Relaxed surfaces of SnPdTa6 (Pmma)

Miller indices refer to the conventional cell with roughly a = 4.8 Å, b = 4.7 Å, c = 12.7 Å. A slab's termination, or an adsorbate's site, needn't be the most stable one. Unless it was free, the lattice is the bulk crystal's, which may come from another functional.

A (001) slab (2 Pd, 2 Sn and 12 Ta atoms), relaxed in r2SCAN with the first 8 atoms held:
16
Lattice="4.6887 0 0 0 4.8247 0 0 0 26.086" pbc="T T F"
Sn 0 3.619 6.097
Pd 2.344 1.206 6.387
Ta 0 1.206 7.77
Ta 2.344 3.619 7.783
Ta 0 3.619 9.335
Ta 2.344 1.206 9.37
Ta 2.344 3.619 10.949
Ta 0 1.206 10.962
Ta 2.344 1.206 12.609
Ta 0 3.619 12.628
Ta 2.344 3.619 14.155
Ta 0 1.206 14.259
Ta 2.344 1.206 15.791
Ta 0 3.619 15.795
Pd 2.344 3.619 17.167
Sn 0 1.206 17.477

A (001) slab with H added as an adsorbate (1 H, 4 Pd, 4 Sn and 24 Ta atoms), relaxed in r2SCAN with the first 16 atoms held:
33
Lattice="4.6887 4.8247 0 -4.6887 4.8247 0 0 0 26.086" pbc="T T F"
Sn 0 3.619 6.097
Sn 0 8.443 6.097
Pd -2.344 6.031 6.387
Pd 2.344 6.031 6.387
Ta 0 1.206 7.77
Ta -2.344 3.619 7.783
Ta 2.344 3.619 7.783
Ta 0 6.031 7.77
Ta 0 3.619 9.335
Ta 0 8.443 9.335
Ta -2.344 6.031 9.37
Ta 2.344 6.031 9.37
Ta -2.344 3.619 10.949
Ta 2.344 3.619 10.949
Ta 0 1.206 10.962
Ta 0 6.031 10.962
Ta -0.008 3.623 12.64
Ta -2.347 6.031 12.613
Ta 2.341 6.038 12.625
Ta 0.001 8.446 12.632
Ta -2.355 3.634 14.183
Ta 2.317 3.647 14.165
Ta -0.003 1.205 14.26
Ta 0.013 6.017 14.258
Ta -0.024 3.551 15.844
Ta -2.323 6.139 15.754
Ta 2.404 6.082 15.843
Ta -0.082 8.406 15.757
H -1.318 2.566 17.163
Pd 2.298 3.737 17.207
Pd -2.527 3.868 17.199
Sn 0.16 1.008 17.545
Sn 0.023 5.986 17.458

A (001) slab with H added as an adsorbate (1 H, 4 Pd, 4 Sn and 24 Ta atoms), relaxed in r2SCAN with the first 16 atoms held:
33
Lattice="4.6887 4.8247 0 -4.6887 4.8247 0 0 0 26.086" pbc="T T F"
Sn 0 3.619 6.097
Sn 0 8.443 6.097
Pd -2.344 6.031 6.387
Pd 2.344 6.031 6.387
Ta 0 1.206 7.77
Ta -2.344 3.619 7.783
Ta 2.344 3.619 7.783
Ta 0 6.031 7.77
Ta 0 3.619 9.335
Ta 0 8.443 9.335
Ta -2.344 6.031 9.37
Ta 2.344 6.031 9.37
Ta -2.344 3.619 10.949
Ta 2.344 3.619 10.949
Ta 0 1.206 10.962
Ta 0 6.031 10.962
Ta 0 3.619 12.622
Ta -2.344 6.031 12.614
Ta 2.344 6.031 12.614
Ta 0 8.443 12.626
Ta -2.333 3.619 14.161
Ta 2.333 3.619 14.161
Ta 0 1.21 14.257
Ta 0 6.027 14.257
Ta 0 8.443 15.749
Ta -2.344 6.031 15.782
Ta 2.344 6.031 15.782
Ta 0 3.619 15.861
Pd -2.46 3.619 17.175
Pd 2.46 3.619 17.175
Sn 0 1.173 17.49
Sn 0 6.064 17.49
H 0 3.619 17.772

A (001) slab (4 Pd, 4 Sn and 24 Ta atoms), relaxed in r2SCAN with the first 16 atoms held:
32
Lattice="4.6887 4.8247 0 -4.6887 4.8247 0 0 0 26.086" pbc="T T F"
Sn 0 3.619 6.097
Sn 0 8.443 6.097
Pd -2.344 6.031 6.387
Pd 2.344 6.031 6.387
Ta 0 1.206 7.77
Ta -2.344 3.619 7.783
Ta 2.344 3.619 7.783
Ta 0 6.031 7.77
Ta 0 3.619 9.335
Ta 0 8.443 9.335
Ta -2.344 6.031 9.37
Ta 2.344 6.031 9.37
Ta -2.344 3.619 10.949
Ta 2.344 3.619 10.949
Ta 0 1.206 10.962
Ta 0 6.031 10.962
Ta 0.001 3.62 12.632
Ta -2.344 6.029 12.615
Ta 2.343 6.03 12.614
Ta 0.001 8.443 12.634
Ta -2.342 3.616 14.166
Ta 2.345 3.618 14.166
Ta -0.001 1.208 14.263
Ta 0 6.032 14.267
Ta 0 3.621 15.802
Ta -2.345 6.028 15.797
Ta 2.346 6.029 15.8
Ta 0.003 8.448 15.801
Pd -2.341 3.61 17.186
Pd 2.35 3.604 17.177
Sn -0.001 1.212 17.489
Sn -0.002 6.037 17.494
